Relaxed structures from a DFT study of H at the Σ5 (310)[001] symmetric tilt grain boundary in bcc Mo

They can include metastable forms and reference structures, such as a clean host or a free molecule. Learned potentials proposed many of the starting structures, and made any amorphous part.

A periodic cell (HMo130), relaxed in r2SCAN with the first 15 atoms held:
131
Lattice="7.8769 4.9818 0 -7.8769 4.9818 0 0 0 26.3914" pbc="T T T"
Mo -4.726 4.444 0
Mo -1.575 4.444 0
Mo 1.575 4.444 0
Mo 4.726 4.444 0
Mo 0 9.426 0
Mo -1.998 1.502 1.194
Mo 1.153 1.502 1.194
Mo -3.573 6.484 1.194
Mo -0.422 6.484 1.194
Mo 2.728 6.484 1.194
Mo -1.153 1.502 25.198
Mo 1.998 1.502 25.198
Mo -2.728 6.484 25.198
Mo 0.422 6.484 25.198
Mo 3.573 6.484 25.198
Mo -3.468 3.497 2.112
Mo -0.317 3.497 2.112
Mo 2.834 3.497 2.112
Mo -1.893 8.479 2.112
Mo 1.258 8.479 2.112
Mo -0.335 0.486 3.11
Mo -5.061 5.468 3.109
Mo -1.91 5.468 3.11
Mo 1.241 5.468 3.11
Mo 4.391 5.468 3.11
Mo -1.901 2.495 4.115
Mo 1.25 2.494 4.115
Mo -3.476 7.476 4.115
Mo -0.325 7.476 4.115
Mo 2.825 7.477 4.116
Mo -6.626 4.478 5.099
Mo -3.475 4.479 5.099
Mo -0.325 4.479 5.099
Mo 2.826 4.479 5.099
Mo 5.977 4.479 5.099
Mo -0.327 1.487 6.092
Mo -5.052 6.468 6.09
Mo -1.901 6.469 6.091
Mo 1.249 6.469 6.092
Mo 4.4 6.469 6.091
Mo -5.05 3.486 7.1
Mo -1.9 3.487 7.1
Mo 1.252 3.486 7.099
Mo 4.403 3.487 7.099
Mo -0.324 8.468 7.1
Mo -6.623 5.476 8.091
Mo -3.472 5.475 8.091
Mo -0.321 5.477 8.094
Mo 2.83 5.477 8.094
Mo 5.981 5.477 8.094
Mo -3.47 2.477 9.076
Mo -0.32 2.48 9.075
Mo 2.835 2.481 9.067
Mo -1.893 7.46 9.075
Mo 1.256 7.46 9.076
Mo -5.051 4.483 10.084
Mo -1.901 4.485 10.085
Mo 1.247 4.487 10.08
Mo 4.397 4.486 10.085
Mo -0.331 9.466 10.082
Mo -1.88 1.477 11.084
Mo 1.274 1.471 11.053
Mo -3.451 6.456 11.07
Mo -0.307 6.46 11.083
Mo 2.841 6.459 11.084
Mo -3.552 3.467 11.999
Mo -0.408 3.482 12.005
Mo 2.748 3.48 11.989
Mo -1.986 8.46 12.003
Mo 1.165 8.453 11.997
H 1.587 1.773 13.1
Mo -0.002 0.547 13.208
Mo -4.716 5.527 13.188
Mo -1.58 5.518 13.193
Mo 1.578 5.52 13.194
Mo 4.737 5.518 13.198
Mo -2.74 3.476 14.394
Mo 0.4 3.484 14.413
Mo 3.559 3.482 14.392
Mo -1.173 8.446 14.397
Mo 1.986 8.455 14.397
Mo -1.27 1.477 15.319
Mo 1.881 1.48 15.334
Mo -2.843 6.462 15.309
Mo 0.314 6.463 15.31
Mo 3.461 6.463 15.309
Mo -4.396 4.489 16.31
Mo -1.247 4.491 16.309
Mo 1.904 4.493 16.314
Mo 5.052 4.491 16.309
Mo 0.325 9.472 16.308
Mo -2.831 2.483 17.318
Mo 0.318 2.484 17.325
Mo 3.473 2.484 17.316
Mo -1.254 7.463 17.317
Mo 1.897 7.465 17.316
Mo -5.979 5.48 18.301
Mo -2.829 5.481 18.301
Mo 0.323 5.481 18.301
Mo 3.474 5.48 18.301
Mo 6.625 5.479 18.302
Mo -4.404 3.489 19.292
Mo -1.253 3.49 19.294
Mo 1.898 3.49 19.294
Mo 5.05 3.49 19.293
Mo 0.323 8.471 19.292
Mo 0.324 1.489 20.302
Mo -4.401 6.471 20.3
Mo -1.251 6.471 20.302
Mo 1.9 6.472 20.301
Mo 5.05 6.472 20.302
Mo -5.975 4.48 21.294
Mo -2.824 4.481 21.294
Mo 0.327 4.48 21.294
Mo 3.478 4.48 21.294
Mo 6.628 4.48 21.294
Mo -1.249 2.496 22.278
Mo 1.902 2.496 22.278
Mo -2.824 7.478 22.277
Mo 0.326 7.478 22.277
Mo 3.477 7.478 22.277
Mo 0.334 0.487 23.283
Mo -4.392 5.469 23.282
Mo -1.241 5.469 23.282
Mo 1.909 5.469 23.282
Mo 5.06 5.469 23.283
Mo -2.834 3.498 24.282
Mo 0.316 3.498 24.282
Mo 3.467 3.498 24.282
Mo -1.259 8.48 24.282
Mo 1.892 8.48 24.282

A periodic cell (HMo130), relaxed in r2SCAN with the first 15 atoms held:
131
Lattice="7.8769 4.9818 0 -7.8769 4.9818 0 0 0 26.3914" pbc="T T T"
Mo -4.726 4.444 0
Mo -1.575 4.444 0
Mo 1.575 4.444 0
Mo 4.726 4.444 0
Mo 0 9.426 0
Mo -1.998 1.502 1.194
Mo 1.153 1.502 1.194
Mo -3.573 6.484 1.194
Mo -0.422 6.484 1.194
Mo 2.728 6.484 1.194
Mo -1.153 1.502 25.198
Mo 1.998 1.502 25.198
Mo -2.728 6.484 25.198
Mo 0.422 6.484 25.198
Mo 3.573 6.484 25.198
Mo -3.469 3.498 2.111
Mo -0.318 3.498 2.111
Mo 2.833 3.498 2.112
Mo -1.893 8.48 2.111
Mo 1.258 8.48 2.111
Mo -0.336 0.487 3.109
Mo -5.063 5.47 3.108
Mo -1.912 5.469 3.109
Mo 1.239 5.469 3.109
Mo 4.389 5.469 3.109
Mo -1.903 2.497 4.114
Mo 1.248 2.497 4.113
Mo -3.478 7.479 4.114
Mo -0.328 7.479 4.114
Mo 2.823 7.479 4.114
Mo -6.629 4.482 5.097
Mo -3.478 4.482 5.097
Mo -0.328 4.482 5.097
Mo 2.823 4.483 5.097
Mo 5.974 4.482 5.097
Mo -0.33 1.491 6.09
Mo -5.056 6.472 6.088
Mo -1.905 6.473 6.09
Mo 1.245 6.473 6.09
Mo 4.396 6.473 6.089
Mo -5.054 3.491 7.098
Mo -1.904 3.492 7.099
Mo 1.247 3.491 7.096
Mo 4.398 3.491 7.096
Mo -0.328 8.473 7.098
Mo -6.627 5.481 8.091
Mo -3.477 5.48 8.09
Mo -0.327 5.482 8.091
Mo 2.825 5.484 8.091
Mo 5.976 5.482 8.09
Mo -3.476 2.484 9.074
Mo -0.327 2.485 9.073
Mo 2.827 2.485 9.065
Mo -1.899 7.467 9.072
Mo 1.25 7.468 9.075
Mo -5.057 4.492 10.081
Mo -1.907 4.493 10.082
Mo 1.238 4.496 10.074
Mo 4.392 4.497 10.076
Mo -0.335 9.473 10.079
Mo -1.888 1.484 11.08
Mo 1.258 1.483 11.059
Mo -3.461 6.461 11.07
Mo -0.314 6.466 11.082
Mo 2.835 6.47 11.08
Mo -3.554 3.474 12.001
Mo -0.409 3.483 12.004
Mo 2.748 3.494 11.961
Mo -1.988 8.463 11.995
Mo 1.163 8.466 11.999
Mo 0 0.534 13.2
Mo -4.741 5.53 13.173
Mo -1.583 5.523 13.193
Mo 1.575 5.537 13.192
Mo 4.73 5.515 13.195
H 2.104 2.314 13.606
Mo -2.724 3.476 14.389
Mo 0.42 3.473 14.395
Mo 3.558 3.474 14.383
Mo -1.166 8.455 14.391
Mo 1.996 8.456 14.394
Mo -1.258 1.474 15.317
Mo -2.834 6.456 15.316
Mo 0.315 6.456 15.308
Mo 3.468 6.456 15.308
Mo 1.885 1.451 15.372
Mo -4.387 4.479 16.312
Mo -1.237 4.486 16.308
Mo 1.911 4.491 16.318
Mo 5.061 4.489 16.312
Mo 0.328 9.459 16.314
Mo -2.824 2.479 17.316
Mo 0.322 2.479 17.326
Mo 3.48 2.48 17.32
Mo -1.25 7.457 17.317
Mo 1.902 7.459 17.316
Mo -5.974 5.471 18.313
Mo -2.822 5.476 18.304
Mo 0.328 5.477 18.302
Mo 3.48 5.476 18.302
Mo 6.63 5.475 18.304
Mo -4.398 3.485 19.294
Mo -1.249 3.486 19.294
Mo 1.903 3.485 19.295
Mo 5.054 3.485 19.295
Mo 0.328 8.467 19.295
Mo 0.329 1.486 20.304
Mo -4.397 6.468 20.302
Mo -1.246 6.468 20.302
Mo 1.904 6.468 20.302
Mo 5.055 6.468 20.302
Mo -5.971 4.476 21.298
Mo -2.82 4.478 21.295
Mo 0.331 4.478 21.295
Mo 3.481 4.477 21.295
Mo 6.632 4.477 21.295
Mo -1.246 2.494 22.278
Mo 1.905 2.494 22.279
Mo -2.821 7.476 22.278
Mo 0.33 7.476 22.279
Mo 3.481 7.476 22.278
Mo 0.337 0.486 23.284
Mo -4.39 5.467 23.284
Mo -1.239 5.467 23.283
Mo 1.912 5.467 23.283
Mo 5.062 5.468 23.284
Mo -2.833 3.497 24.282
Mo 0.318 3.497 24.283
Mo 3.468 3.497 24.283
Mo -1.258 8.479 24.282
Mo 1.893 8.478 24.283

A periodic cell (HMo130), relaxed in r2SCAN with the first 15 atoms held:
131
Lattice="7.8769 4.9818 0 -7.8769 4.9818 0 0 0 26.3914" pbc="T T T"
Mo -4.726 4.444 0
Mo -1.575 4.444 0
Mo 1.575 4.444 0
Mo 4.726 4.444 0
Mo 0 9.426 0
Mo -1.998 1.502 1.194
Mo 1.153 1.502 1.194
Mo -3.573 6.484 1.194
Mo -0.422 6.484 1.194
Mo 2.728 6.484 1.194
Mo -1.153 1.502 25.198
Mo 1.998 1.502 25.198
Mo -2.728 6.484 25.198
Mo 0.422 6.484 25.198
Mo 3.573 6.484 25.198
Mo -3.469 3.499 2.111
Mo -0.318 3.498 2.11
Mo 2.833 3.498 2.11
Mo -1.894 8.48 2.111
Mo 1.257 8.48 2.11
Mo -0.338 0.488 3.107
Mo -5.064 5.47 3.107
Mo -1.912 5.469 3.107
Mo 1.239 5.47 3.107
Mo 4.389 5.469 3.107
Mo -1.904 2.497 4.112
Mo 1.247 2.498 4.112
Mo -3.48 7.479 4.113
Mo -0.328 7.479 4.112
Mo 2.822 7.48 4.113
Mo -6.63 4.483 5.094
Mo -3.479 4.482 5.095
Mo -0.328 4.483 5.096
Mo 2.822 4.483 5.095
Mo 5.973 4.483 5.096
Mo -0.332 1.492 6.086
Mo -5.058 6.473 6.089
Mo -1.907 6.474 6.086
Mo 1.245 6.474 6.088
Mo 4.395 6.473 6.087
Mo -5.056 3.492 7.097
Mo -1.905 3.492 7.094
Mo 1.246 3.491 7.095
Mo 4.397 3.491 7.095
Mo -0.33 8.473 7.093
Mo -6.63 5.48 8.084
Mo -3.479 5.48 8.084
Mo -0.328 5.482 8.087
Mo 2.823 5.483 8.089
Mo 5.973 5.482 8.088
Mo -3.475 2.484 9.069
Mo -0.331 2.483 9.066
Mo 2.828 2.49 9.066
Mo -1.897 7.463 9.065
Mo 1.249 7.467 9.07
Mo -5.063 4.481 10.073
Mo -1.904 4.488 10.077
Mo 1.239 4.498 10.077
Mo 4.39 4.495 10.078
Mo -0.344 9.464 10.075
Mo 1.219 1.475 11.045
Mo -3.43 6.45 11.048
Mo -1.89 1.48 11.079
Mo -0.311 6.466 11.08
Mo 2.837 6.477 11.073
Mo -3.554 3.472 11.994
Mo -0.41 3.478 12.006
Mo 2.729 3.574 12.013
H -5.07 6.691 12.015
Mo -1.997 8.461 11.997
Mo 1.157 8.47 11.998
Mo 0.009 0.531 13.207
Mo -1.562 5.522 13.193
Mo 4.74 5.528 13.199
Mo 1.571 5.55 13.202
Mo -4.667 5.458 13.309
Mo -2.729 3.466 14.398
Mo 0.427 3.478 14.396
Mo 3.574 3.482 14.406
Mo -1.161 8.449 14.389
Mo 1.98 8.438 14.405
Mo -1.254 1.477 15.313
Mo 1.893 1.472 15.328
Mo -2.834 6.459 15.321
Mo 0.312 6.457 15.33
Mo 3.472 6.459 15.32
Mo -4.39 4.481 16.328
Mo -1.239 4.486 16.313
Mo 1.913 4.489 16.314
Mo 5.064 4.487 16.313
Mo 0.332 9.472 16.317
Mo -2.821 2.479 17.319
Mo 0.328 2.481 17.322
Mo 3.48 2.478 17.323
Mo -1.247 7.461 17.32
Mo 1.905 7.46 17.324
Mo -5.971 5.476 18.306
Mo -2.82 5.476 18.306
Mo 0.33 5.475 18.31
Mo 3.481 5.476 18.305
Mo 6.631 5.477 18.305
Mo -4.397 3.485 19.3
Mo -1.246 3.486 19.295
Mo 1.905 3.487 19.297
Mo 5.056 3.487 19.297
Mo 0.329 8.468 19.296
Mo 0.328 1.487 20.304
Mo -4.397 6.469 20.305
Mo -1.246 6.468 20.304
Mo 1.904 6.468 20.305
Mo 5.055 6.468 20.304
Mo -5.971 4.478 21.298
Mo -2.82 4.478 21.298
Mo 0.331 4.478 21.298
Mo 3.482 4.478 21.297
Mo 6.633 4.478 21.297
Mo -1.245 2.494 22.279
Mo 1.905 2.494 22.28
Mo -2.821 7.476 22.28
Mo 0.33 7.477 22.279
Mo 3.481 7.476 22.28
Mo 0.337 0.486 23.285
Mo -4.389 5.468 23.285
Mo -1.239 5.467 23.284
Mo 1.912 5.467 23.285
Mo 5.063 5.467 23.284
Mo -2.833 3.496 24.284
Mo 0.317 3.496 24.284
Mo 3.468 3.497 24.283
Mo -1.258 8.479 24.284
Mo 1.893 8.478 24.284

A periodic cell (HMo130), relaxed in r2SCAN with the first 15 atoms held:
131
Lattice="7.8769 4.9818 0 -7.8769 4.9818 0 0 0 26.3914" pbc="T T T"
Mo -4.726 4.444 0
Mo -1.575 4.444 0
Mo 1.575 4.444 0
Mo 4.726 4.444 0
Mo 0 9.426 0
Mo -1.998 1.502 1.194
Mo 1.153 1.502 1.194
Mo -3.573 6.484 1.194
Mo -0.422 6.484 1.194
Mo 2.728 6.484 1.194
Mo -1.153 1.502 25.198
Mo 1.998 1.502 25.198
Mo -2.728 6.484 25.198
Mo 0.422 6.484 25.198
Mo 3.573 6.484 25.198
Mo -3.47 3.496 2.11
Mo -0.319 3.496 2.11
Mo 2.832 3.497 2.11
Mo -1.894 8.479 2.111
Mo 1.257 8.478 2.11
Mo -0.338 0.485 3.107
Mo -5.064 5.467 3.106
Mo -1.913 5.467 3.108
Mo 1.238 5.467 3.108
Mo 4.389 5.466 3.108
Mo -1.905 2.493 4.112
Mo 1.246 2.494 4.113
Mo -3.48 7.475 4.112
Mo -0.329 7.476 4.112
Mo 2.822 7.476 4.114
Mo -6.632 4.477 5.094
Mo -3.48 4.478 5.096
Mo -0.33 4.478 5.095
Mo 2.822 4.478 5.095
Mo 5.972 4.478 5.097
Mo -0.332 1.486 6.087
Mo -5.058 6.467 6.087
Mo -1.907 6.468 6.088
Mo 1.243 6.467 6.088
Mo 4.394 6.467 6.089
Mo -5.057 3.485 7.099
Mo -1.907 3.484 7.093
Mo 1.245 3.486 7.095
Mo 4.397 3.485 7.095
Mo -0.329 8.465 7.095
Mo -6.631 5.474 8.084
Mo -3.478 5.474 8.086
Mo -0.329 5.473 8.089
Mo 2.822 5.474 8.091
Mo 5.971 5.475 8.09
Mo -3.477 2.475 9.074
Mo -0.331 2.479 9.063
Mo 2.827 2.48 9.063
Mo -1.904 7.458 9.07
Mo 1.249 7.457 9.067
Mo -5.055 4.479 10.074
Mo -1.91 4.479 10.078
Mo 1.242 4.484 10.078
Mo 4.389 4.482 10.082
Mo -0.346 9.461 10.071
Mo 1.254 1.496 11.031
Mo -1.892 1.474 11.078
Mo -3.464 6.456 11.065
Mo -0.317 6.452 11.073
Mo 2.837 6.453 11.079
Mo -3.559 3.472 11.998
Mo -0.414 3.474 12
Mo 2.738 3.471 12.006
Mo -1.997 8.445 12.004
Mo 1.149 8.406 11.987
H -6.268 5.282 12.444
Mo -0.072 0.551 13.218
Mo -1.547 5.52 13.203
Mo 1.581 5.515 13.201
Mo 4.724 5.523 13.197
Mo -4.614 5.544 13.277
Mo -2.727 3.473 14.396
Mo 0.418 3.479 14.398
Mo 3.566 3.49 14.398
Mo -1.169 8.463 14.4
Mo 1.998 8.457 14.401
Mo -1.266 1.482 15.329
Mo 1.899 1.491 15.333
Mo -2.828 6.468 15.319
Mo 0.322 6.468 15.313
Mo 3.468 6.472 15.315
Mo -4.387 4.492 16.32
Mo -1.238 4.493 16.315
Mo 1.91 4.499 16.315
Mo 5.06 4.494 16.321
Mo 0.338 9.479 16.31
Mo -2.824 2.489 17.326
Mo 0.331 2.488 17.326
Mo 3.481 2.486 17.322
Mo -1.245 7.468 17.322
Mo 1.903 7.47 17.32
Mo -5.971 5.482 18.307
Mo -2.819 5.485 18.305
Mo 0.331 5.484 18.304
Mo 3.48 5.483 18.305
Mo 6.632 5.483 18.308
Mo -4.397 3.492 19.297
Mo -1.245 3.492 19.297
Mo 1.905 3.493 19.297
Mo 5.056 3.493 19.299
Mo 0.33 8.474 19.294
Mo 0.329 1.492 20.305
Mo -4.397 6.474 20.304
Mo -1.246 6.474 20.305
Mo 1.905 6.474 20.304
Mo 5.056 6.474 20.306
Mo -5.97 4.483 21.298
Mo -2.819 4.483 21.297
Mo 0.332 4.482 21.297
Mo 3.482 4.483 21.297
Mo 6.632 4.482 21.297
Mo -1.245 2.498 22.28
Mo 1.905 2.499 22.28
Mo -2.821 7.479 22.28
Mo 0.33 7.48 22.279
Mo 3.481 7.48 22.28
Mo 0.337 0.488 23.284
Mo -4.39 5.47 23.284
Mo -1.239 5.47 23.284
Mo 1.912 5.47 23.284
Mo 5.063 5.47 23.284
Mo -2.834 3.498 24.284
Mo 0.317 3.498 24.283
Mo 3.468 3.498 24.284
Mo -1.258 8.48 24.283
Mo 1.893 8.48 24.284

A periodic cell (HMo130), relaxed in r2SCAN with the first 15 atoms held:
131
Lattice="7.8769 4.9818 0 -7.8769 4.9818 0 0 0 26.3914" pbc="T T T"
Mo -4.726 4.444 0
Mo -1.575 4.444 0
Mo 1.575 4.444 0
Mo 4.726 4.444 0
Mo 0 9.426 0
Mo -1.998 1.502 1.194
Mo 1.153 1.502 1.194
Mo -3.573 6.484 1.194
Mo -0.422 6.484 1.194
Mo 2.728 6.484 1.194
Mo -1.153 1.502 25.198
Mo 1.998 1.502 25.198
Mo -2.728 6.484 25.198
Mo 0.422 6.484 25.198
Mo 3.573 6.484 25.198
Mo -3.468 3.495 2.11
Mo -0.318 3.495 2.11
Mo 2.833 3.495 2.11
Mo -1.893 8.476 2.11
Mo 1.258 8.476 2.11
Mo -0.336 0.482 3.106
Mo -5.062 5.463 3.108
Mo -1.911 5.463 3.108
Mo 1.24 5.463 3.108
Mo 4.391 5.463 3.107
Mo -1.902 2.489 4.113
Mo 1.249 2.488 4.113
Mo -3.477 7.471 4.113
Mo -0.326 7.471 4.112
Mo 2.824 7.47 4.113
Mo -6.626 4.471 5.095
Mo -3.476 4.472 5.096
Mo -0.326 4.471 5.096
Mo 2.825 4.471 5.096
Mo 5.976 4.47 5.095
Mo -0.327 1.478 6.087
Mo -5.053 6.459 6.089
Mo -1.903 6.459 6.088
Mo 1.249 6.46 6.089
Mo 4.398 6.46 6.088
Mo -5.05 3.476 7.096
Mo -1.9 3.476 7.095
Mo 1.251 3.476 7.094
Mo 4.4 3.475 7.098
Mo -0.324 8.457 7.094
Mo -6.622 5.464 8.089
Mo -3.472 5.465 8.091
Mo -0.322 5.465 8.09
Mo 2.829 5.464 8.089
Mo 5.979 5.462 8.083
Mo -3.471 2.468 9.073
Mo -0.32 2.465 9.067
Mo 2.832 2.465 9.071
Mo -1.894 7.447 9.067
Mo 1.258 7.447 9.072
Mo -5.052 4.471 10.078
Mo -1.905 4.474 10.078
Mo 1.238 4.47 10.074
Mo 4.395 4.474 10.07
Mo -0.323 9.448 10.07
Mo -1.875 1.461 11.048
Mo 1.267 1.458 11.071
Mo -3.447 6.436 11.073
Mo -0.301 6.439 11.077
Mo 2.844 6.436 11.076
Mo 2.688 3.443 11.992
Mo -3.556 3.455 12.009
Mo -0.425 3.456 12.008
Mo -1.916 8.44 11.958
Mo 1.181 8.446 12
H 4.333 3.892 12.833
Mo 0.008 0.534 13.191
Mo -4.716 5.51 13.195
Mo -1.57 5.518 13.196
Mo 1.582 5.522 13.202
Mo 4.787 5.67 13.241
Mo -2.741 3.495 14.405
Mo 0.4 3.487 14.399
Mo -1.158 8.47 14.405
Mo 1.992 8.467 14.396
Mo 3.519 3.483 14.459
Mo -1.262 1.495 15.313
Mo 1.884 1.486 15.311
Mo -2.842 6.479 15.309
Mo 0.312 6.475 15.308
Mo 3.464 6.478 15.333
Mo -4.398 4.507 16.319
Mo -1.245 4.505 16.318
Mo 1.9 4.502 16.321
Mo 5.058 4.502 16.323
Mo 0.33 9.481 16.314
Mo -2.826 2.494 17.323
Mo 0.323 2.491 17.322
Mo 3.474 2.49 17.33
Mo -1.253 7.474 17.321
Mo 1.897 7.473 17.323
Mo -5.977 5.487 18.304
Mo -2.826 5.489 18.303
Mo 0.323 5.49 18.305
Mo 3.476 5.486 18.31
Mo 6.627 5.488 18.305
Mo -4.402 3.496 19.298
Mo -1.251 3.496 19.299
Mo 1.899 3.495 19.297
Mo 5.051 3.495 19.299
Mo 0.325 8.478 19.297
Mo 0.324 1.495 20.304
Mo -4.401 6.476 20.306
Mo -1.25 6.477 20.304
Mo 1.9 6.477 20.305
Mo 5.052 6.478 20.305
Mo -5.974 4.485 21.297
Mo -2.823 4.486 21.296
Mo 0.327 4.485 21.297
Mo 3.479 4.485 21.298
Mo 6.629 4.485 21.297
Mo -1.249 2.5 22.28
Mo 1.902 2.5 22.28
Mo -2.824 7.482 22.281
Mo 0.327 7.482 22.28
Mo 3.478 7.482 22.28
Mo 0.334 0.49 23.284
Mo -4.392 5.471 23.284
Mo -1.241 5.471 23.283
Mo 1.91 5.472 23.284
Mo 5.061 5.472 23.285
Mo -2.835 3.499 24.284
Mo 0.316 3.499 24.284
Mo 3.467 3.499 24.284
Mo -1.26 8.481 24.284
Mo 1.891 8.481 24.284

A periodic cell (HMo130), relaxed in r2SCAN with the first 15 atoms held:
131
Lattice="7.8769 4.9818 0 -7.8769 4.9818 0 0 0 26.3914" pbc="T T T"
Mo -4.726 4.444 0
Mo -1.575 4.444 0
Mo 1.575 4.444 0
Mo 4.726 4.444 0
Mo 0 9.426 0
Mo -1.998 1.502 1.194
Mo 1.153 1.502 1.194
Mo -3.573 6.484 1.194
Mo -0.422 6.484 1.194
Mo 2.728 6.484 1.194
Mo -1.153 1.502 25.198
Mo 1.998 1.502 25.198
Mo -2.728 6.484 25.198
Mo 0.422 6.484 25.198
Mo 3.573 6.484 25.198
Mo -3.47 3.499 2.11
Mo -0.32 3.498 2.111
Mo 2.831 3.498 2.111
Mo -1.895 8.48 2.111
Mo 1.256 8.48 2.111
Mo -0.34 0.488 3.108
Mo -5.065 5.47 3.108
Mo -1.914 5.469 3.108
Mo 1.236 5.47 3.108
Mo 4.387 5.47 3.107
Mo -1.907 2.498 4.113
Mo 1.243 2.498 4.113
Mo -3.483 7.48 4.114
Mo -0.332 7.479 4.112
Mo 2.818 7.48 4.114
Mo -6.634 4.483 5.096
Mo -3.483 4.483 5.096
Mo -0.333 4.483 5.097
Mo 2.818 4.482 5.096
Mo 5.969 4.482 5.096
Mo -0.336 1.492 6.088
Mo -5.062 6.473 6.088
Mo -1.911 6.473 6.089
Mo 1.24 6.474 6.089
Mo 4.39 6.473 6.088
Mo -5.061 3.492 7.096
Mo -1.911 3.492 7.096
Mo 1.241 3.491 7.094
Mo 4.391 3.491 7.101
Mo -0.336 8.473 7.093
Mo -6.635 5.48 8.089
Mo -3.485 5.482 8.091
Mo -0.336 5.484 8.091
Mo 2.816 5.48 8.087
Mo 5.968 5.482 8.083
Mo -3.485 2.485 9.068
Mo -0.333 2.487 9.068
Mo 2.817 2.484 9.069
Mo -1.909 7.467 9.072
Mo 1.242 7.465 9.071
Mo -5.065 4.497 10.077
Mo -1.919 4.492 10.08
Mo 1.227 4.492 10.074
Mo 4.383 4.498 10.086
Mo -0.342 9.471 10.072
Mo -1.887 1.483 11.056
Mo 1.254 1.488 11.073
Mo -3.472 6.467 11.079
Mo -0.329 6.474 11.077
Mo 2.823 6.476 11.056
Mo -3.571 3.476 12.003
Mo -0.43 3.477 12.005
Mo 2.716 3.463 11.975
Mo -1.986 8.469 11.995
Mo 1.159 8.479 11.992
Mo 1.443 5.607 13.136
Mo 0.023 0.546 13.199
H 3.145 4.846 13.219
Mo -4.726 5.512 13.194
Mo -1.6 5.529 13.19
Mo 4.854 5.598 13.245
Mo 3.588 3.443 14.422
Mo -2.734 3.487 14.4
Mo 0.413 3.479 14.397
Mo -1.143 8.447 14.387
Mo 1.996 8.448 14.388
Mo -1.248 1.484 15.315
Mo 1.895 1.477 15.314
Mo -2.829 6.459 15.324
Mo 0.311 6.457 15.34
Mo 3.477 6.465 15.335
Mo -4.39 4.489 16.315
Mo -1.236 4.482 16.319
Mo 1.916 4.491 16.305
Mo 5.073 4.486 16.318
Mo 0.341 9.468 16.312
Mo -2.818 2.477 17.319
Mo 0.333 2.48 17.319
Mo 3.484 2.477 17.325
Mo -1.242 7.463 17.324
Mo 1.909 7.462 17.323
Mo -5.967 5.476 18.304
Mo -2.817 5.474 18.305
Mo 0.334 5.476 18.311
Mo 3.486 5.474 18.307
Mo 6.638 5.478 18.303
Mo -4.394 3.486 19.296
Mo -1.242 3.486 19.299
Mo 1.908 3.486 19.291
Mo 5.059 3.485 19.298
Mo 0.334 8.468 19.296
Mo 0.333 1.486 20.303
Mo -4.394 6.468 20.305
Mo -1.242 6.469 20.305
Mo 1.909 6.468 20.304
Mo 5.059 6.469 20.303
Mo -5.968 4.477 21.297
Mo -2.817 4.478 21.297
Mo 0.334 4.477 21.297
Mo 3.485 4.478 21.297
Mo 6.636 4.478 21.296
Mo -1.243 2.494 22.28
Mo 1.908 2.494 22.278
Mo -2.818 7.476 22.28
Mo 0.333 7.476 22.279
Mo 3.484 7.476 22.279
Mo 0.338 0.486 23.284
Mo -4.388 5.468 23.284
Mo -1.237 5.467 23.284
Mo 1.913 5.467 23.285
Mo 5.064 5.468 23.284
Mo -2.832 3.497 24.283
Mo 0.319 3.497 24.283
Mo 3.47 3.497 24.283
Mo -1.257 8.479 24.283
Mo 1.894 8.478 24.284
